Relaxed structures from a DFT study of the 180° domain wall on (10-10) in wurtzite Ga0.917B0.083N

They can include metastable forms and reference structures, such as a clean host or a free molecule. Learned potentials proposed many of the starting structures, and made any amorphous part.

The alloy with the wall at one place (B9Ga99N108), relaxed in r2SCAN+rVV10:
216
Lattice="10.191 0 0 0 9.3727 0 -0.092 1.5482 24.4232" pbc="T T T"
N 2.73 5.384 0.714
N 2.804 2.228 0.935
Ga 9.85 2.199 0.94
N 7.883 2.252 0.921
Ga 4.698 5.402 0.932
N 7.875 5.38 0.946
Ga 4.779 2.231 0.954
Ga 9.841 5.433 0.964
N 2.857 8.532 0.973
Ga 4.786 8.502 0.957
N 8.155 8.502 1.005
B 9.795 8.497 0.957
N 0.182 0.468 1.684
Ga 2.122 6.96 1.7
N 0.174 7.168 1.689
Ga 2.125 0.684 1.819
Ga 7.356 0.671 1.835
N 0.271 3.816 1.799
Ga 2.192 3.808 1.776
N 5.326 3.832 1.835
Ga 7.266 3.815 1.827
N 5.399 6.949 1.85
Ga 7.327 6.962 1.822
N 5.414 0.665 1.882
Ga 9.905 0.658 3.589
Ga 9.895 3.784 3.63
N 2.786 6.908 3.555
Ga 9.827 6.997 3.574
Ga 4.669 0.702 3.703
N 7.961 0.683 3.666
N 2.711 0.901 3.714
N 2.711 3.613 3.712
Ga 4.662 3.776 3.662
N 7.953 3.8 3.651
Ga 4.718 6.956 3.68
N 7.889 6.96 3.662
N 0.524 2.225 4.464
B 2.167 2.24 4.476
N 5.395 2.248 4.527
Ga 7.296 2.242 4.546
Ga 2.173 5.33 4.522
N 0.249 5.407 4.482
N 5.34 5.358 4.529
Ga 7.276 5.371 4.542
N 0.341 8.492 4.524
Ga 2.264 8.53 4.539
Ga 7.209 8.517 4.569
N 5.243 8.512 4.774
N 2.726 2.245 6.042
Ga 4.676 2.186 6.294
Ga 9.888 2.231 6.266
N 2.819 5.393 6.348
Ga 9.814 5.404 6.32
N 3.092 8.494 6.336
N 7.947 8.502 6.323
Ga 9.839 8.493 6.3
N 7.94 2.219 6.374
Ga 4.736 5.44 6.356
N 7.877 5.408 6.395
B 4.724 8.504 6.357
N 5.264 0.488 7.102
Ga 2.244 0.684 7.123
Ga 2.195 3.773 7.136
N 5.282 7.167 7.116
Ga 7.287 0.628 7.239
N 0.284 0.671 7.156
N 0.236 3.814 7.165
N 5.304 3.785 7.196
Ga 7.294 3.796 7.236
N 0.287 6.956 7.188
Ga 2.256 6.987 7.239
Ga 7.278 7.019 7.254
Ga 5.369 0.615 9.07
Ga 0.203 0.66 9.074
N 2.183 0.691 9.069
Ga 0.263 3.805 9.092
N 2.244 3.774 9.105
Ga 5.358 3.802 9.121
Ga 0.188 6.981 9.108
Ga 5.37 7.024 9.088
N 7.324 3.807 9.168
N 2.164 6.988 9.183
N 7.368 7.163 9.225
N 7.365 9.844 9.211
N 4.77 5.417 9.949
Ga 2.836 2.193 10.02
N 4.764 2.203 9.96
Ga 7.911 2.171 10.029
N 9.843 2.24 9.994
Ga 2.833 5.385 9.965
Ga 7.913 5.449 10.018
N 9.831 5.377 9.97
N 4.687 8.509 10.001
B 7.898 8.508 9.971
N 9.568 8.514 9.974
Ga 2.803 8.561 10.042
N 7.334 8.511 11.54
Ga 0.346 2.208 11.806
Ga 5.304 2.201 11.824
Ga 0.295 5.38 11.786
N 2.229 5.378 11.8
Ga 5.381 5.395 11.799
Ga 0.269 8.545 11.755
Ga 5.367 8.535 11.771
N 2.303 2.028 11.918
N 7.239 2.209 11.854
N 7.308 5.401 11.866
N 2.246 8.726 11.911
Ga 2.835 3.762 12.706
N 4.756 3.82 12.695
Ga 7.931 3.786 12.719
N 9.873 3.795 12.679
Ga 2.828 7.012 12.704
N 4.778 6.967 12.72
Ga 7.929 7.033 12.689
N 9.858 6.963 12.665
B 2.808 10.049 12.698
N 4.5 10.033 12.716
Ga 7.909 9.987 12.681
N 9.803 10.064 12.676
N 2.258 10.051 14.243
Ga 0.289 3.813 14.507
N 2.218 3.815 14.516
Ga 5.395 3.821 14.521
Ga 0.21 6.98 14.505
N 2.148 6.955 14.496
Ga 5.444 6.989 14.536
Ga 0.28 10.031 14.45
Ga 5.36 9.996 14.496
N 7.327 3.784 14.558
N 7.399 7.194 14.632
N 7.345 9.824 14.567
Ga 2.843 2.205 15.345
Ga 2.809 8.528 15.349
Ga 7.937 2.123 15.426
N 4.79 2.224 15.398
N 9.863 2.223 15.379
Ga 2.839 5.403 15.395
N 4.781 5.414 15.427
Ga 7.935 5.437 15.409
N 9.854 5.384 15.411
N 9.583 8.532 15.372
B 7.944 8.562 15.389
N 4.718 8.478 15.469
N 2.097 8.513 17.15
N 7.454 8.694 17.057
Ga 0.232 2.214 17.21
N 2.171 2.216 17.179
Ga 5.441 2.195 17.213
Ga 0.292 5.397 17.23
N 2.234 5.4 17.22
N 7.304 5.362 17.21
Ga 0.126 8.522 17.174
Ga 5.49 8.513 17.228
N 7.403 2.021 17.301
Ga 5.382 5.402 17.269
B 7.964 10.065 18.022
Ga 2.831 3.796 18.095
N 4.765 3.779 18.075
Ga 7.948 3.754 18.087
N 9.874 3.807 18.123
N 9.786 6.948 18.133
Ga 2.878 6.986 18.109
Ga 7.859 7.015 18.062
Ga 2.808 10.028 18.094
N 4.716 10.036 18.073
N 9.586 10.063 18.099
N 4.86 6.973 18.324
N 7.391 10.014 19.571
Ga 5.438 9.987 19.822
N 7.304 3.799 19.889
Ga 5.383 3.857 19.884
B 5.393 6.95 19.87
N 7.041 6.949 19.852
Ga 0.265 6.956 19.928
N 2.17 6.951 19.88
Ga 0.224 10.029 19.889
N 2.183 10.005 19.927
Ga 0.294 3.816 19.953
N 2.243 3.843 19.953
N 4.846 5.599 20.64
N 4.857 8.29 20.648
Ga 7.943 2.187 20.693
Ga 7.877 8.488 20.713
Ga 2.85 2.221 20.79
N 4.792 2.21 20.758
N 9.863 2.219 20.843
Ga 7.869 5.413 20.752
N 9.82 5.392 20.828
Ga 2.9 5.464 20.806
Ga 2.894 8.426 20.826
N 9.819 8.503 20.886
N 7.334 2.193 22.546
Ga 5.319 5.431 22.548
Ga 5.339 8.438 22.546
N 2.208 2.231 22.605
Ga 5.405 2.224 22.586
Ga 0.354 5.425 22.637
N 7.235 5.39 22.576
N 7.264 8.512 22.565
Ga 0.284 2.203 22.689
N 2.315 5.604 22.704
N 2.312 8.269 22.726
Ga 0.35 8.476 22.719
N 4.773 3.816 23.428
Ga 7.901 3.813 23.41
Ga 2.807 3.862 23.449
N 4.506 6.936 23.425
Ga 7.894 6.937 23.443
N 4.777 10.025 23.443
N 9.881 3.832 23.456
B 2.884 6.931 23.461
N 9.821 6.929 23.492
Ga 2.816 10.002 23.481
Ga 7.973 10.031 23.498
N 9.941 10.031 23.743

The alloy with the wall at one place (B9Ga99N108), relaxed in r2SCAN+rVV10:
216
Lattice="10.191 0 0 0 9.3727 0 -0.092 1.5482 24.4232" pbc="T T T"
N 2.72 5.383 0.713
N 2.794 2.228 0.934
Ga 9.841 2.199 0.949
N 7.875 2.252 0.929
Ga 4.688 5.402 0.935
Ga 4.769 2.231 0.956
N 7.867 5.38 0.954
Ga 9.832 5.434 0.974
N 2.846 8.533 0.974
Ga 4.776 8.502 0.961
N 8.146 8.502 1.012
B 9.785 8.498 0.967
N 0.171 0.468 1.696
Ga 2.111 6.959 1.699
N 0.162 7.17 1.7
Ga 2.114 0.686 1.82
Ga 7.345 0.672 1.843
N 0.26 3.816 1.811
Ga 2.18 3.807 1.777
N 5.316 3.832 1.836
Ga 7.257 3.815 1.837
Ga 7.316 6.962 1.83
N 5.403 0.666 1.885
N 5.388 6.949 1.853
Ga 9.887 0.657 3.6
Ga 9.877 3.783 3.642
N 2.768 6.906 3.551
Ga 9.809 7 3.585
Ga 4.652 0.702 3.701
N 7.944 0.682 3.675
N 2.693 0.903 3.714
N 2.694 3.612 3.711
Ga 4.645 3.775 3.657
N 7.936 3.8 3.664
Ga 4.701 6.955 3.678
N 7.872 6.96 3.671
N 0.503 2.224 4.481
B 2.15 2.241 4.487
N 5.381 2.25 4.525
Ga 2.155 5.327 4.521
N 0.229 5.41 4.494
N 5.324 5.356 4.529
N 0.318 8.493 4.548
Ga 2.243 8.53 4.533
Ga 7.285 2.24 4.565
Ga 7.264 5.372 4.56
Ga 7.2 8.516 4.587
N 5.226 8.511 4.771
N 2.695 2.249 6.044
Ga 4.648 2.194 6.277
Ga 9.873 2.223 6.283
N 2.785 5.387 6.342
Ga 4.706 5.432 6.342
Ga 9.796 5.41 6.327
N 3.056 8.491 6.311
B 4.689 8.502 6.328
N 7.92 8.502 6.348
Ga 9.824 8.498 6.327
N 7.911 2.21 6.396
N 7.847 5.415 6.417
N 5.231 0.484 7.094
Ga 2.23 0.682 7.144
N 5.24 7.17 7.116
N 0.286 0.676 7.234
N 0.225 3.816 7.2
Ga 2.152 3.776 7.167
N 5.297 3.783 7.225
Ga 7.193 0.622 7.268
Ga 7.241 3.795 7.271
N 0.278 6.953 7.25
Ga 2.231 6.986 7.251
Ga 7.188 7.025 7.288
Ga 4.772 0.623 9.004
N 2.84 0.695 8.984
Ga 9.737 0.653 9.021
N 2.753 3.773 9.034
Ga 9.788 3.81 9.021
Ga 4.768 7.024 9.026
Ga 9.74 6.983 9.041
Ga 4.69 3.798 9.055
N 7.851 3.806 9.102
N 2.834 6.988 9.094
N 7.766 7.164 9.174
N 7.761 9.847 9.16
N 0.207 2.229 9.908
N 0.199 5.396 9.92
Ga 2.141 5.389 9.916
N 5.316 5.401 9.916
N 0.27 8.509 9.905
Ga 2.142 2.187 9.965
N 5.301 2.218 9.966
Ga 7.233 2.18 9.999
Ga 7.235 5.442 9.982
N 5.581 8.512 9.989
B 7.234 8.509 9.955
Ga 2.167 8.565 9.975
N 7.836 8.512 11.487
N 2.77 5.389 11.748
Ga 9.79 8.528 11.676
Ga 4.631 2.183 11.812
N 7.929 2.214 11.809
Ga 9.852 2.233 11.751
Ga 4.7 5.396 11.764
N 7.859 5.392 11.817
Ga 9.784 5.378 11.754
Ga 4.709 8.55 11.786
N 2.678 2.015 11.871
N 2.73 8.731 11.861
N 0.449 10.037 12.53
N 0.227 3.818 12.618
Ga 2.184 3.76 12.618
N 5.274 3.795 12.633
N 0.169 6.973 12.603
Ga 2.141 7.015 12.61
Ga 7.299 7.033 12.631
Ga 7.305 9.984 12.623
B 2.092 10.052 12.604
Ga 7.259 3.785 12.655
N 5.327 6.96 12.667
N 5.382 10.063 12.695
N 2.259 10.049 14.253
Ga 0.29 3.819 14.539
N 2.265 3.815 14.533
Ga 0.188 6.976 14.527
N 2.166 6.954 14.523
Ga 0.282 10.026 14.455
Ga 5.363 3.817 14.571
N 7.331 3.782 14.59
Ga 5.438 6.988 14.589
N 7.44 9.823 14.609
Ga 5.45 10.002 14.6
N 7.425 7.201 14.657
Ga 2.854 2.194 15.324
Ga 2.824 8.533 15.324
Ga 7.965 2.136 15.43
N 4.795 2.216 15.426
N 9.877 2.222 15.365
Ga 2.85 5.406 15.388
N 4.783 5.418 15.448
Ga 7.936 5.439 15.402
N 9.852 5.381 15.416
N 9.606 8.532 15.369
B 7.991 8.565 15.385
N 4.731 8.487 15.487
N 2.12 8.515 17.143
N 7.473 8.699 17.082
Ga 0.25 2.21 17.21
N 2.184 2.213 17.172
Ga 5.457 2.199 17.24
Ga 0.305 5.397 17.237
N 2.243 5.4 17.219
N 7.317 5.365 17.215
Ga 0.155 8.523 17.18
N 7.417 2.023 17.308
Ga 5.397 5.403 17.291
Ga 5.509 8.512 17.255
B 7.974 10.059 18.025
Ga 2.837 3.794 18.091
N 4.773 3.781 18.087
Ga 7.958 3.755 18.092
N 9.884 3.804 18.12
Ga 2.885 6.987 18.107
Ga 7.873 7.016 18.071
N 9.8 6.95 18.133
Ga 2.821 10.029 18.093
N 4.729 10.037 18.086
N 9.601 10.063 18.099
N 4.868 6.973 18.335
N 7.401 10.015 19.58
Ga 5.447 9.987 19.836
N 7.311 3.8 19.895
Ga 5.389 3.858 19.897
N 7.048 6.949 19.86
Ga 0.273 6.957 19.933
N 2.177 6.952 19.88
B 5.399 6.95 19.88
Ga 0.231 10.03 19.893
N 2.19 10.005 19.926
Ga 0.3 3.814 19.956
N 2.248 3.843 19.952
N 4.849 5.6 20.648
Ga 7.948 2.188 20.7
N 4.863 8.29 20.656
Ga 7.882 8.488 20.721
Ga 2.854 2.221 20.792
N 4.796 2.211 20.766
N 9.868 2.219 20.848
Ga 7.874 5.413 20.76
N 9.824 5.392 20.83
Ga 2.903 5.464 20.807
Ga 2.898 8.426 20.828
N 9.824 8.503 20.89
N 2.207 2.231 22.605
Ga 5.406 2.225 22.594
N 7.334 2.194 22.552
Ga 0.352 5.425 22.644
Ga 5.319 5.432 22.556
N 7.235 5.39 22.582
Ga 5.34 8.438 22.554
N 7.265 8.512 22.572
Ga 0.283 2.203 22.697
N 2.313 5.605 22.704
N 2.311 8.269 22.727
Ga 0.349 8.476 22.727
N 4.77 3.816 23.433
Ga 7.898 3.813 23.418
Ga 2.803 3.863 23.449
N 4.503 6.937 23.429
N 4.775 10.025 23.448
N 9.879 3.833 23.465
B 2.88 6.93 23.462
Ga 7.891 6.937 23.451
N 9.819 6.929 23.501
Ga 2.813 10.002 23.482
Ga 7.971 10.031 23.505
N 9.937 10.031 23.752

The alloy with the wall at one place (B9Ga99N108), relaxed in r2SCAN+rVV10:
216
Lattice="10.191 0 0 0 9.3727 0 -0.092 1.5482 24.4232" pbc="T T T"
N 2.723 5.382 0.714
N 2.797 2.228 0.936
N 7.876 2.252 0.931
Ga 4.691 5.402 0.933
Ga 4.773 2.23 0.954
Ga 9.842 2.199 0.954
N 7.868 5.379 0.955
Ga 9.832 5.433 0.979
N 2.848 8.532 0.974
Ga 4.779 8.502 0.958
N 8.148 8.502 1.014
B 9.787 8.497 0.971
N 0.172 0.467 1.701
Ga 2.112 6.959 1.698
N 0.163 7.169 1.705
Ga 2.115 0.685 1.82
Ga 7.346 0.671 1.844
N 0.261 3.816 1.816
Ga 2.182 3.807 1.777
N 5.318 3.831 1.834
Ga 7.258 3.815 1.837
Ga 7.318 6.962 1.83
N 5.405 0.665 1.883
N 5.389 6.949 1.85
Ga 9.887 0.657 3.604
Ga 9.876 3.784 3.647
N 2.767 6.906 3.551
Ga 9.809 7 3.59
Ga 4.651 0.702 3.697
N 7.944 0.683 3.676
N 2.692 0.903 3.714
N 2.693 3.613 3.712
Ga 4.644 3.776 3.653
N 7.936 3.801 3.665
Ga 4.699 6.956 3.673
N 7.872 6.961 3.671
N 0.501 2.224 4.487
B 2.149 2.241 4.489
N 5.38 2.25 4.519
Ga 2.153 5.328 4.52
N 0.227 5.41 4.502
N 5.324 5.357 4.522
Ga 2.242 8.531 4.533
Ga 7.284 2.241 4.565
Ga 7.263 5.373 4.56
N 0.317 8.494 4.555
Ga 7.199 8.517 4.587
N 5.223 8.511 4.766
N 2.692 2.25 6.043
Ga 4.645 2.195 6.268
Ga 9.87 2.223 6.29
N 2.781 5.388 6.342
Ga 4.703 5.434 6.333
Ga 9.793 5.411 6.336
N 3.053 8.492 6.31
B 4.687 8.503 6.321
N 7.917 8.503 6.348
Ga 9.821 8.5 6.333
N 7.909 2.211 6.397
N 7.845 5.417 6.417
N 5.229 0.486 7.084
Ga 2.226 0.683 7.144
N 5.238 7.17 7.106
N 0.282 0.676 7.245
N 0.22 3.816 7.212
Ga 2.147 3.777 7.166
N 5.295 3.785 7.211
Ga 7.191 0.623 7.269
Ga 7.239 3.797 7.271
N 0.273 6.956 7.263
Ga 2.226 6.987 7.251
Ga 7.186 7.026 7.288
Ga 4.767 0.627 8.986
N 2.834 0.697 8.983
Ga 9.731 0.653 9.033
N 2.746 3.775 9.032
Ga 4.683 3.801 9.033
Ga 9.782 3.809 9.035
Ga 4.761 7.024 9.01
N 7.847 3.809 9.102
N 2.827 6.99 9.094
Ga 9.732 6.989 9.055
N 7.763 7.165 9.173
N 7.76 9.848 9.16
N 0.198 2.225 9.931
N 5.305 2.225 9.939
N 0.189 5.4 9.934
Ga 2.131 5.39 9.919
N 5.31 5.399 9.898
N 0.257 8.512 9.936
Ga 2.133 2.189 9.966
Ga 7.24 2.183 10.004
Ga 7.233 5.444 9.987
N 5.58 8.514 9.961
B 7.238 8.51 9.956
Ga 2.155 8.567 9.974
N 7.821 8.513 11.495
Ga 4.672 5.389 11.729
Ga 4.689 8.548 11.723
Ga 9.8 8.537 11.718
Ga 4.621 2.204 11.761
N 7.917 2.215 11.819
Ga 9.86 2.216 11.78
N 2.737 5.384 11.751
N 7.845 5.399 11.825
Ga 9.779 5.388 11.765
N 2.709 8.728 11.85
N 2.663 2.029 11.864
N 5.273 3.8 12.638
N 5.292 6.964 12.627
Ga 7.218 7.033 12.633
Ga 7.234 9.99 12.624
B 2.15 10.053 12.636
N 0.217 3.821 12.663
Ga 2.134 3.765 12.657
Ga 7.211 3.79 12.675
N 0.178 6.969 12.677
Ga 2.124 7.016 12.653
N 0.468 10.04 12.658
N 5.344 10.065 12.653
N 2.724 10.055 14.197
N 2.821 6.966 14.45
Ga 4.695 10.042 14.445
Ga 9.776 10.005 14.432
N 2.764 3.81 14.471
Ga 4.689 3.814 14.498
N 7.833 3.797 14.506
Ga 9.758 3.828 14.478
Ga 4.746 6.979 14.471
Ga 9.698 6.991 14.503
N 7.806 9.812 14.506
N 7.751 7.2 14.575
N 0.144 2.224 15.314
Ga 2.115 2.204 15.259
N 5.325 2.23 15.344
N 0.171 5.41 15.346
Ga 2.157 5.405 15.322
Ga 7.237 5.447 15.332
N 0.226 8.503 15.346
Ga 2.142 8.535 15.267
N 5.574 8.516 15.31
B 7.2 8.557 15.268
Ga 7.3 2.122 15.358
N 5.279 5.402 15.374
N 7.464 8.714 17.116
Ga 0.2 2.206 17.24
N 2.176 2.213 17.211
N 2.254 5.4 17.241
N 7.352 5.367 17.239
Ga 0.208 8.516 17.248
N 2.214 8.498 17.204
N 7.433 2.015 17.312
Ga 5.432 2.202 17.26
Ga 0.27 5.397 17.275
Ga 5.391 5.399 17.313
Ga 5.522 8.511 17.26
B 7.973 10.042 18.004
Ga 7.957 3.745 18.079
Ga 2.834 3.793 18.082
N 4.765 3.781 18.087
N 9.874 3.803 18.136
Ga 2.918 6.967 18.115
Ga 7.88 7.029 18.059
Ga 2.838 10.038 18.099
N 4.734 10.03 18.069
N 9.604 10.049 18.106
N 9.802 6.954 18.154
N 4.882 6.971 18.328
N 7.406 10.015 19.588
Ga 5.458 9.982 19.831
N 7.314 3.797 19.89
Ga 5.395 3.855 19.9
N 2.188 6.946 19.886
N 7.057 6.948 19.862
B 5.418 6.95 19.884
Ga 0.242 10.03 19.905
N 2.199 10.005 19.935
Ga 0.308 3.813 19.967
N 2.255 3.842 19.954
Ga 0.286 6.952 19.951
N 4.858 5.599 20.645
Ga 7.951 2.186 20.698
N 4.871 8.288 20.651
Ga 7.888 8.487 20.722
Ga 2.857 2.221 20.794
N 4.8 2.206 20.759
Ga 7.878 5.41 20.755
N 9.829 5.388 20.839
Ga 2.91 5.46 20.812
Ga 2.905 8.423 20.828
N 9.871 2.218 20.853
N 9.832 8.502 20.897
N 2.211 2.231 22.608
Ga 5.41 2.222 22.59
N 7.339 2.193 22.553
Ga 5.326 5.43 22.555
N 7.241 5.388 22.582
Ga 5.346 8.437 22.552
N 7.27 8.51 22.575
Ga 0.287 2.202 22.702
Ga 0.357 5.423 22.651
N 2.317 5.603 22.708
N 2.316 8.267 22.729
Ga 0.355 8.475 22.733
N 4.773 3.814 23.429
Ga 7.902 3.812 23.419
N 4.508 6.935 23.427
N 4.778 10.024 23.445
N 9.883 3.831 23.471
Ga 2.807 3.861 23.451
B 2.884 6.929 23.463
Ga 7.896 6.935 23.452
N 9.824 6.928 23.507
Ga 2.816 10.001 23.481
Ga 7.974 10.031 23.506
N 9.941 10.03 23.757
